Relaxed point defects in CdZnSi2P4 (I-4)

Each is one defect in a periodic cell, named by the atoms that it adds and removes. Nearby atoms may have rearranged, and its site needn't be the most stable one. Unless it was free, the lattice is the bulk crystal's, which may come from another functional.

Ag in place of one Zn atom (AgCd6P24Si12Zn5, charge -1), relaxed in r2SCAN:
48
Lattice="2.7631 -8.2894 -5.2567 2.7631 8.2894 -5.2567 8.2894 -2.7631 5.2567" pbc="T T T"
Zn 5.535 -2.768 -7.896
Ag 5.519 2.761 -7.888
P 4.221 -4.331 -6.626
P 6.842 -1.201 -6.644
P 4.155 1.144 -6.6
Si 5.541 -5.552 -5.264
Cd 8.28 -2.759 -5.254
Si 5.502 -0.017 -5.269
Cd 2.77 2.766 -5.263
Cd 2.762 8.282 -5.254
Cd 2.771 -2.776 -5.237
P 4.365 -6.888 -3.936
P 6.733 -4.216 -3.882
P 12.246 -4.216 -3.883
P 4.336 -1.334 -3.874
P 9.848 -1.322 -3.888
P 6.731 1.307 -3.906
P 4.34 4.213 -3.907
Si 5.529 -8.297 -2.666
Si 5.541 2.76 -2.655
Zn 8.266 -5.541 -2.618
Si 5.546 -2.76 -2.606
Si 11.028 -2.788 -2.611
Zn 2.771 -0.005 -2.631
Zn 8.299 0.007 -2.64
P 9.6 -9.479 -1.357
P 6.949 -7.103 -1.381
P 9.584 -3.996 -1.367
P 1.446 -1.566 -1.382
P 7.002 -1.543 -1.371
P 4.104 1.564 -1.391
P 9.604 1.569 -1.377
P 6.97 3.963 -1.372
P 4.134 -3.929 -1.342
Si 8.271 -8.268 0
Cd 5.538 -5.524 0.003
Si 2.793 -2.757 -0.018
Si 8.292 -2.762 0.002
Cd 5.527 -0.007 0.001
Si 8.283 2.758 -0.002
P 9.433 -6.926 1.341
P 7.067 -4.048 1.381
P 3.98 -1.455 1.376
P 9.494 -1.439 1.379
P 7.081 1.443 1.376
Si 8.275 -5.51 2.602
Zn 5.522 -2.747 2.64
Si 8.287 -0.002 2.636

Ag in place of one Zn atom (AgCd12P48Si24Zn11, charge +1), relaxed in r2SCAN:
96
Lattice="-8.2894 -8.2894 -5.2567 8.2894 -8.2894 -5.2567 5.5262 -5.5262 10.5134" pbc="T T T"
P 1.635 -15.207 -9.119
Ag 0.01 -13.809 -7.887
P 1.34 -17.81 -6.632
P -4.229 -12.248 -6.612
P 1.4 -12.185 -6.645
Cd -2.754 -13.81 -5.27
Cd 2.746 -13.838 -5.276
Si 5.525 -11.056 -5.267
Si 0.006 -11.039 -5.286
Cd -2.75 -8.284 -5.25
Cd 8.274 -8.283 -5.236
P 4.326 -17.898 -3.875
P 1.197 -15.271 -3.9
P -1.181 -12.376 -3.913
P 4.308 -12.374 -3.898
P -4.276 -9.764 -3.879
P 6.722 -9.752 -3.878
P 1.204 -9.729 -3.895
P -1.201 -6.839 -3.882
P 4.302 -6.842 -3.872
Zn 2.756 -16.585 -2.633
Si -0.001 -13.828 -2.636
Si 5.518 -13.825 -2.62
Zn -2.724 -11.076 -2.624
Zn 2.737 -11.069 -2.641
Zn 8.285 -11.067 -2.62
Si -5.461 -8.342 -2.603
Si -0.004 -8.291 -2.626
Si 5.47 -8.335 -2.638
Zn -2.749 -5.53 -2.612
Zn 2.749 -5.524 -2.614
P -1.452 -15.017 -1.376
P 4.064 -15.034 -1.354
P 1.437 -12.619 -1.381
P 6.964 -12.612 -1.363
P -1.438 -9.499 -1.365
P 4.05 -9.534 -1.365
P 6.91 -7.155 -1.388
P -4.059 -7.09 -1.354
P 1.441 -7.092 -1.368
P -1.435 -3.966 -1.36
P 4.085 -20.528 -1.339
Cd 5.537 -16.589 0.023
Si -2.761 -13.815 0.006
Si 2.745 -13.816 0.009
Si 8.303 -13.81 -0.01
Cd 0.005 -11.059 0.004
Cd 5.519 -11.062 0.014
Si -2.751 -8.3 0.016
Si 2.75 -8.302 -0.005
Si 8.305 -8.314 -0.023
Cd -0.002 -5.535 0.009
Si 2.762 -2.76 0.031
P 3.895 -17.955 1.401
P 1.508 -15.106 1.372
P 7.098 -15.119 1.361
P -1.567 -12.491 1.381
P 3.95 -12.502 1.372
P 9.496 -12.497 1.377
P 1.552 -9.607 1.385
P 7.089 -9.611 1.36
P -1.558 -6.977 1.387
P 3.972 -6.989 1.356
P 1.558 -4.088 1.379
Si 8.35 -16.524 2.611
Zn -0.015 -13.786 2.649
Zn 5.533 -13.799 2.612
Zn 11.077 -13.785 2.63
Si 8.291 -11.054 2.63
Si -2.758 -11.043 2.647
Si 2.767 -11.046 2.638
Zn 0.004 -8.289 2.65
Zn 5.536 -8.291 2.618
Si 2.777 -5.527 2.627
Si 2.707 -16.523 2.652
P 4.212 -15.358 3.866
P 9.766 -15.336 3.89
P 1.326 -12.255 3.905
P 6.838 -12.249 3.884
P -1.312 -9.852 3.916
P 4.22 -9.844 3.88
P 9.729 -9.84 3.89
P 1.337 -6.735 3.89
P 4.224 -4.325 3.879
Cd 8.281 -13.804 5.246
Si 0.023 -11.047 5.287
Si 5.527 -11.045 5.261
Si 11.034 -11.046 5.281
Cd 2.784 -8.292 5.259
Cd 8.272 -8.292 5.251
Cd 2.78 -2.78 5.267
P 1.231 -9.73 6.646
P 6.728 -9.73 6.638
P 4.328 -6.837 6.64
Si 5.531 -8.28 7.9
P 6.984 -7.072 9.164

Ag in place of one Zn atom (AgCd12P48Si24Zn11, atomic moments summing to 0.6 μB), relaxed in r2SCAN:
96
Lattice="-8.2894 -8.2894 -5.2567 8.2894 -8.2894 -5.2567 5.5262 -5.5262 10.5134" pbc="T T T"
P 1.63 -15.196 -9.139
Ag 0.005 -13.809 -7.884
P 1.334 -17.794 -6.635
P -4.222 -12.25 -6.624
P 1.388 -12.186 -6.625
Cd -2.754 -13.81 -5.275
Cd 2.747 -13.833 -5.275
Si 5.527 -11.051 -5.262
Si 0.01 -11.035 -5.279
Cd -2.757 -8.292 -5.258
Cd 8.275 -8.28 -5.237
P 4.323 -17.895 -3.879
P 1.192 -15.273 -3.901
P -1.182 -12.375 -3.911
P 4.314 -12.376 -3.898
P -4.282 -9.771 -3.882
P 1.194 -9.724 -3.888
P 6.721 -9.746 -3.879
P -1.207 -6.839 -3.884
P 4.31 -6.846 -3.874
Zn 2.751 -16.581 -2.635
Si 0 -13.825 -2.64
Si 5.518 -13.818 -2.623
Zn -2.728 -11.077 -2.63
Zn 2.737 -11.067 -2.646
Zn 8.287 -11.054 -2.624
Si -5.474 -8.329 -2.626
Si -0.005 -8.284 -2.624
Si 5.485 -8.328 -2.623
Zn -2.76 -5.525 -2.618
Zn 2.754 -5.524 -2.623
P -1.451 -15.018 -1.379
P 4.071 -15.029 -1.363
P 1.438 -12.62 -1.383
P 6.97 -12.614 -1.371
P -1.44 -9.496 -1.366
P 4.043 -9.528 -1.372
P 6.915 -7.154 -1.371
P -4.065 -7.094 -1.363
P 1.439 -7.084 -1.367
P -1.439 -3.966 -1.365
P 4.083 -20.524 -1.345
Cd 5.532 -16.59 0.018
Si 2.75 -13.815 0.001
Si 8.296 -13.813 -0.006
Cd 0.004 -11.06 0.001
Cd 5.521 -11.058 -0.004
Si -2.756 -8.295 0.011
Si 2.752 -8.296 -0.004
Si 8.285 -8.312 -0.018
Cd -0.005 -5.53 0.01
Si 2.764 -2.763 0.013
P 3.897 -17.963 1.376
P 1.514 -15.099 1.37
P 7.095 -15.124 1.365
P -1.572 -12.489 1.376
P 3.959 -12.5 1.365
P 9.493 -12.498 1.372
P 1.555 -9.607 1.378
P 7.084 -9.62 1.364
P -1.559 -6.977 1.386
P 3.967 -6.977 1.357
P 1.558 -4.082 1.375
Si 2.714 -16.537 2.628
Si 8.333 -16.531 2.631
Zn -0.019 -13.789 2.642
Zn 5.529 -13.809 2.615
Zn 11.079 -13.784 2.627
Si 2.768 -11.05 2.628
Si 8.283 -11.059 2.629
Si -2.763 -11.041 2.644
Zn 0.001 -8.293 2.648
Zn 5.53 -8.289 2.612
Si 2.769 -5.527 2.625
P 4.206 -15.367 3.865
P 9.773 -15.336 3.884
P 1.329 -12.251 3.892
P 6.84 -12.26 3.888
P -1.311 -9.856 3.91
P 9.722 -9.851 3.881
P 4.217 -9.847 3.877
P 1.331 -6.731 3.89
P 4.217 -4.326 3.881
Cd 8.28 -8.291 5.249
Cd 8.287 -13.815 5.255
Si 0.02 -11.059 5.28
Si 5.525 -11.051 5.257
Si 11.032 -11.038 5.275
Cd 2.773 -8.297 5.258
Si 5.528 -5.527 5.258
Cd 2.769 -2.77 5.258
P 1.216 -9.727 6.643
P 6.726 -9.733 6.63
P 4.326 -6.841 6.631
Si 5.531 -8.283 7.894
P 6.973 -7.076 9.157
